Relaxed structures: P-4m2 InGaP2(001) [zincblende (100)] on P63/mmc CuScO2(11-20)

4 cells of InGaP2(001) on 1 of CuScO2(11-20), with [1-10] along [1-100]; the film is strained by +1.0% and −1.3% in the plane and +0.2% along its normal. The learned potential PET-MAD placed the film on the substrate, for up to three pairs of terminations. DFT then relaxed up to 6 Å on each side of the interface, with the rest of the substrate held and the rest of the film rigid, and the same atoms of each slab alone.

The interface (24 Cu, 16 Ga, 16 In, 48 O, 32 P and 24 Sc atoms), relaxed in r2SCAN+rVV10:
160
Lattice="5.5636 0 0 0 11.3781 0 0 0 53.76" pbc="T T F"
O 1.075 1.029 6.696
O 1.072 4.646 6.706
O 4.488 6.72 6.7
O 4.487 10.335 6.706
Cu 1.067 2.837 6.836
Sc 2.779 5.684 6.815
Cu 4.499 8.527 6.839
Sc 2.78 11.372 6.815
Sc 5.561 5.685 8.129
Sc 5.562 11.375 8.128
O 3.709 1.027 8.245
O 3.707 4.657 8.25
O 1.852 6.717 8.246
O 1.853 10.347 8.25
Cu 3.661 2.841 8.298
Cu 1.897 8.531 8.299
O 0.929 1.013 9.834
Cu 0.94 2.843 9.815
O 0.928 4.675 9.837
O 4.634 6.702 9.835
Cu 4.628 8.533 9.815
O 4.635 10.365 9.835
Sc 2.781 0.001 9.885
Sc 2.781 5.688 9.885
Sc 0 0 11.429
O 3.709 1.02 11.429
Cu 3.709 2.845 11.429
O 3.709 4.669 11.429
Sc 0 5.689 11.429
O 1.855 6.709 11.429
Cu 1.855 8.534 11.429
O 1.855 10.358 11.429
Sc 2.782 0 13.036
O 0.927 1.02 13.036
Cu 0.927 2.845 13.036
O 0.927 4.669 13.036
Sc 2.782 5.689 13.036
O 4.636 6.709 13.036
Cu 4.636 8.534 13.036
O 4.636 10.358 13.036
Sc 0 0 14.642
O 3.709 1.02 14.642
Cu 3.709 2.845 14.642
O 3.709 4.669 14.642
Sc 0 5.689 14.642
O 1.855 6.709 14.642
Cu 1.855 8.534 14.642
O 1.855 10.358 14.642
Sc 2.782 0 16.248
O 0.927 1.02 16.248
Cu 0.927 2.845 16.248
O 0.927 4.669 16.248
Sc 2.782 5.689 16.248
O 4.636 6.709 16.248
Cu 4.636 8.534 16.248
O 4.636 10.358 16.248
Sc 0 0 17.854
O 3.709 1.02 17.854
Cu 3.709 2.845 17.854
O 3.709 4.669 17.854
Sc 0 5.689 17.854
O 1.855 6.709 17.854
Cu 1.855 8.534 17.854
O 1.855 10.358 17.854
Sc 2.787 0.002 19.45
O 0.931 1.033 19.436
Cu 4.655 8.531 19.444
O 4.647 10.349 19.45
Cu 0.923 2.855 19.471
O 0.92 4.678 19.47
Sc 2.78 5.685 19.465
O 4.631 6.71 19.46
Sc 0.005 0.031 21.026
O 3.727 1.03 20.98
O 1.836 6.739 21.049
Cu 1.804 8.554 21.028
O 1.848 10.366 21.031
Cu 3.71 2.869 21.089
O 3.69 4.712 21.099
Sc 5.551 5.688 21.065
O 0.971 1.077 22.591
Cu 0.949 2.902 22.58
Sc 2.803 -0.001 22.654
O 0.93 4.723 22.68
Sc 2.757 5.816 22.69
O 4.687 6.745 22.729
Cu 4.801 8.557 22.71
O 4.718 10.367 22.719
O 3.872 1.184 23.798
Cu 3.792 2.939 23.886
Sc 5.54 0.214 24.148
O 3.732 4.713 24.172
Sc 5.552 5.679 24.271
O 1.861 10.525 24.309
O 1.821 6.588 24.416
Cu 1.604 8.503 24.541
Ga 2.768 5.325 25.766
Ga 2.665 10.539 26.074
P 1.326 3.592 26.317
P 4.357 0.583 26.619
P 4.426 6.625 26.639
P 1.233 8.972 26.822
In 2.811 2.213 27.99
In 0.069 4.925 28.128
In 2.872 7.768 28.294
In 0.04 10.623 28.352
P 1.533 0.736 29.7
P 4.235 3.496 29.684
P 1.457 6.301 29.759
P 4.237 9.178 29.834
Ga 0.084 2.082 31.053
Ga 2.866 4.926 31.053
Ga 0.084 7.771 31.053
Ga 2.866 10.615 31.053
P 4.257 0.659 32.362
P 1.475 3.504 32.362
P 4.257 6.348 32.362
P 1.475 9.193 32.362
In 2.866 2.082 33.914
In 0.084 4.926 33.914
In 2.866 7.771 33.914
In 0.084 10.615 33.914
P 1.475 0.659 35.465
P 4.257 3.504 35.465
P 1.475 6.348 35.465
P 4.257 9.193 35.465
Ga 0.084 2.082 36.774
Ga 2.866 4.926 36.774
Ga 0.084 7.771 36.774
Ga 2.866 10.615 36.774
P 4.257 0.659 38.083
P 1.475 3.504 38.083
P 4.257 6.348 38.083
P 1.475 9.193 38.083
In 2.866 2.082 39.634
In 0.084 4.926 39.634
In 2.866 7.771 39.634
In 0.084 10.615 39.634
P 1.475 0.659 41.185
P 4.257 3.504 41.185
P 1.475 6.348 41.185
P 4.257 9.193 41.185
Ga 0.084 2.082 42.494
Ga 2.866 4.926 42.494
Ga 0.084 7.771 42.494
Ga 2.866 10.615 42.494
P 4.256 0.659 43.792
P 1.47 3.513 43.791
P 4.256 6.348 43.792
P 1.47 9.202 43.791
In 2.864 2.084 45.347
In 2.864 7.773 45.347
In 0.085 4.931 45.364
In 0.085 10.62 45.364
P 1.619 0.529 46.998
P 4.115 3.642 46.996
P 1.619 6.218 46.998
P 4.115 9.331 46.996
Ga 0.081 2.083 47.087
Ga 0.081 7.772 47.087

The strained slab of P-4m2 InGaP2(001) [zincblende (100)] alone (16 Ga, 16 In and 32 P atoms), relaxed in r2SCAN+rVV10:
64
Lattice="5.5636 0 0 0 11.3781 0 0 0 34.56" pbc="T T F"
Ga 2.858 4.929 6.968
Ga 2.863 10.616 6.967
P 4.395 0.797 7.059
P 1.32 3.375 7.059
P 4.391 6.486 7.059
P 1.322 9.064 7.058
In 2.854 2.084 8.691
In 0.071 4.928 8.708
In 2.853 7.773 8.692
In 0.074 10.617 8.709
P 1.469 0.661 10.261
P 4.245 3.496 10.261
P 1.467 6.349 10.26
P 4.247 9.186 10.261
Ga 0.076 2.079 11.559
Ga 2.858 4.924 11.559
Ga 0.076 7.768 11.559
Ga 2.858 10.613 11.559
P 4.249 0.657 12.868
P 1.467 3.502 12.868
P 4.249 6.346 12.868
P 1.467 9.191 12.868
In 2.858 2.079 14.42
In 0.076 4.924 14.42
In 2.858 7.768 14.42
In 0.076 10.613 14.42
P 1.467 0.657 15.971
P 4.249 3.502 15.971
P 1.467 6.346 15.971
P 4.249 9.191 15.971
Ga 0.076 2.079 17.28
Ga 2.858 4.924 17.28
Ga 0.076 7.768 17.28
Ga 2.858 10.613 17.28
P 4.249 0.657 18.589
P 1.467 3.502 18.589
P 4.249 6.346 18.589
P 1.467 9.191 18.589
In 2.858 2.079 20.14
In 0.076 4.924 20.14
In 2.858 7.768 20.14
In 0.076 10.613 20.14
P 1.467 0.657 21.691
P 4.249 3.502 21.691
P 1.467 6.346 21.691
P 4.249 9.191 21.691
Ga 0.076 2.079 23
Ga 2.858 4.924 23
Ga 0.076 7.768 23
Ga 2.858 10.613 23
P 4.248 0.656 24.298
P 1.462 3.511 24.297
P 4.248 6.345 24.298
P 1.462 9.2 24.297
In 2.856 2.082 25.853
In 0.076 4.929 25.87
In 2.856 7.771 25.853
In 0.076 10.618 25.87
P 1.611 0.526 27.504
P 4.106 3.639 27.502
P 1.611 6.216 27.504
P 4.106 9.328 27.502
Ga 0.073 2.08 27.593
Ga 0.073 7.769 27.593

The interface (24 Cu, 16 Ga, 16 In, 48 O, 32 P and 24 Sc atoms), relaxed in r2SCAN+rVV10:
160
Lattice="5.5636 0 0 0 11.3781 0 0 0 53.76" pbc="T T F"
O 1.075 1.029 6.679
O 1.072 4.646 6.688
O 4.488 6.72 6.682
O 4.487 10.335 6.688
Cu 1.067 2.837 6.819
Sc 2.779 5.684 6.798
Cu 4.499 8.527 6.822
Sc 2.78 11.372 6.798
Sc 5.561 5.685 8.112
Sc 5.562 11.375 8.111
O 3.709 1.027 8.227
O 3.707 4.657 8.233
O 1.852 6.717 8.229
O 1.853 10.347 8.233
Cu 3.661 2.841 8.281
Cu 1.897 8.531 8.282
O 0.929 1.013 9.817
Cu 0.94 2.843 9.798
O 0.928 4.675 9.82
O 4.634 6.702 9.818
Cu 4.628 8.533 9.797
O 4.635 10.365 9.818
Sc 2.781 0.001 9.868
Sc 2.781 5.688 9.868
Sc 0 0 11.412
O 3.709 1.02 11.412
Cu 3.709 2.845 11.412
O 3.709 4.669 11.412
Sc 0 5.689 11.412
O 1.855 6.709 11.412
Cu 1.855 8.534 11.412
O 1.855 10.358 11.412
Sc 2.782 0 13.018
O 0.927 1.02 13.018
Cu 0.927 2.845 13.018
O 0.927 4.669 13.018
Sc 2.782 5.689 13.018
O 4.636 6.709 13.018
Cu 4.636 8.534 13.018
O 4.636 10.358 13.018
Sc 0 0 14.624
O 3.709 1.02 14.624
Cu 3.709 2.845 14.624
O 3.709 4.669 14.624
Sc 0 5.689 14.624
O 1.855 6.709 14.624
Cu 1.855 8.534 14.624
O 1.855 10.358 14.624
Sc 2.782 0 16.23
O 0.927 1.02 16.23
Cu 0.927 2.845 16.23
O 0.927 4.669 16.23
Sc 2.782 5.689 16.23
O 4.636 6.709 16.23
Cu 4.636 8.534 16.23
O 4.636 10.358 16.23
Sc 0 0 17.836
O 3.709 1.02 17.836
Cu 3.709 2.845 17.836
O 3.709 4.669 17.836
Sc 0 5.689 17.836
O 1.855 6.709 17.836
Cu 1.855 8.534 17.836
O 1.855 10.358 17.836
Sc 2.764 0.007 19.449
Cu 0.908 2.838 19.431
O 0.944 4.659 19.424
Sc 2.798 5.691 19.427
O 4.658 6.717 19.437
Cu 4.644 8.538 19.443
O 4.618 10.359 19.442
O 0.901 1.019 19.458
O 3.764 4.651 20.977
Sc 0.041 5.69 21.003
O 1.884 6.696 21.012
Cu 1.837 8.526 21.034
O 1.812 10.357 21.022
Sc 5.522 11.367 21.044
O 3.676 1.006 21.062
Cu 3.75 2.827 21.062
Cu 0.834 2.784 22.642
O 0.974 4.596 22.615
Sc 2.86 5.606 22.634
Cu 4.663 8.488 22.576
O 4.554 10.3 22.627
O 0.821 0.975 22.747
O 4.71 6.678 22.663
Sc 2.712 11.348 22.699
Cu 1.656 8.496 23.745
Cu 3.914 2.777 23.95
O 3.895 4.588 24.003
O 1.827 6.713 24.022
O 1.675 10.252 24.019
Sc 0.045 5.551 24.143
Sc 5.504 11.164 24.228
O 3.724 0.948 24.279
In 2.57 1.509 26.064
In 2.352 7.263 26.09
P 4.007 8.953 26.668
P 0.727 0.105 26.832
P 3.988 3.289 26.9
P 0.689 5.673 26.878
Ga 2.368 10.118 28.091
Ga 5.102 1.664 28.237
Ga 2.341 4.427 28.193
Ga 5.087 7.357 28.166
P 3.693 0.19 29.478
P 0.95 3.049 29.53
P 3.693 5.923 29.488
P 0.96 8.748 29.463
In 2.325 1.633 31.04
In 5.106 4.478 31.04
In 2.325 7.322 31.04
In 5.106 10.167 31.04
P 0.934 0.211 32.591
P 3.716 3.055 32.591
P 0.934 5.9 32.591
P 3.716 8.744 32.591
Ga 5.106 1.633 33.9
Ga 2.325 4.478 33.9
Ga 5.106 7.322 33.9
Ga 2.325 10.167 33.9
P 3.716 0.211 35.209
P 0.934 3.055 35.209
P 3.716 5.9 35.209
P 0.934 8.744 35.209
In 2.325 1.633 36.76
In 5.106 4.478 36.76
In 2.325 7.322 36.76
In 5.106 10.167 36.76
P 0.934 0.211 38.311
P 3.716 3.055 38.311
P 0.934 5.9 38.311
P 3.716 8.744 38.311
Ga 5.106 1.633 39.62
Ga 2.325 4.478 39.62
Ga 5.106 7.322 39.62
Ga 2.325 10.167 39.62
P 3.716 0.211 40.929
P 0.934 3.055 40.929
P 3.716 5.9 40.929
P 0.934 8.744 40.929
In 2.325 1.633 42.481
In 5.106 4.478 42.481
In 2.325 7.322 42.481
In 5.106 10.167 42.481
P 0.923 0.203 44.028
P 3.73 3.062 44.028
P 0.923 5.892 44.028
P 3.73 8.751 44.028
Ga 5.108 1.629 45.369
Ga 2.324 4.477 45.356
Ga 5.108 7.318 45.369
Ga 2.324 10.166 45.356
P 3.451 0.467 46.753
P 1.197 2.803 46.755
P 3.451 6.156 46.753
P 1.197 8.492 46.755
In 5.098 4.472 47.098
In 5.098 10.161 47.098

The strained slab of P-4m2 InGaP2(001) [zincblende (100)] alone (16 Ga, 16 In and 32 P atoms), relaxed in r2SCAN+rVV10:
64
Lattice="5.5636 0 0 0 11.3781 0 0 0 34.56" pbc="T T F"
In 2.339 1.643 6.941
In 2.34 7.332 6.941
P 3.99 3.322 7.287
P 0.679 5.662 7.286
P 3.991 9.011 7.287
P 0.679 11.351 7.287
Ga 5.115 1.645 8.686
Ga 2.331 4.491 8.671
Ga 5.116 7.334 8.685
Ga 2.331 10.179 8.671
P 3.712 0.229 10.013
P 0.957 3.058 10.013
P 3.712 5.918 10.012
P 0.956 8.747 10.013
In 2.332 1.641 11.561
In 5.113 4.486 11.561
In 2.332 7.33 11.561
In 5.113 10.175 11.561
P 0.941 0.219 13.112
P 3.723 3.063 13.112
P 0.941 5.908 13.112
P 3.723 8.752 13.112
Ga 5.113 1.641 14.421
Ga 2.332 4.486 14.421
Ga 5.113 7.33 14.421
Ga 2.332 10.175 14.421
P 3.723 0.219 15.73
P 0.941 3.063 15.73
P 3.723 5.908 15.73
P 0.941 8.752 15.73
In 2.332 1.641 17.281
In 5.113 4.486 17.281
In 2.332 7.33 17.281
In 5.113 10.175 17.281
P 0.941 0.219 18.832
P 3.723 3.063 18.832
P 0.941 5.908 18.832
P 3.723 8.752 18.832
Ga 5.113 1.641 20.142
Ga 2.332 4.486 20.142
Ga 5.113 7.33 20.142
Ga 2.332 10.175 20.142
P 3.723 0.219 21.451
P 0.941 3.063 21.451
P 3.723 5.908 21.451
P 0.941 8.752 21.451
In 2.332 1.641 23.002
In 5.113 4.486 23.002
In 2.332 7.33 23.002
In 5.113 10.175 23.002
P 0.93 0.211 24.549
P 3.737 3.07 24.55
P 0.93 5.9 24.549
P 3.737 8.759 24.55
Ga 5.114 1.637 25.89
Ga 2.331 4.485 25.877
Ga 5.114 7.326 25.89
Ga 2.331 10.174 25.877
P 3.458 0.475 27.274
P 1.204 2.811 27.276
P 3.458 6.164 27.274
P 1.204 8.5 27.276
In 5.105 4.48 27.619
In 5.105 10.169 27.619
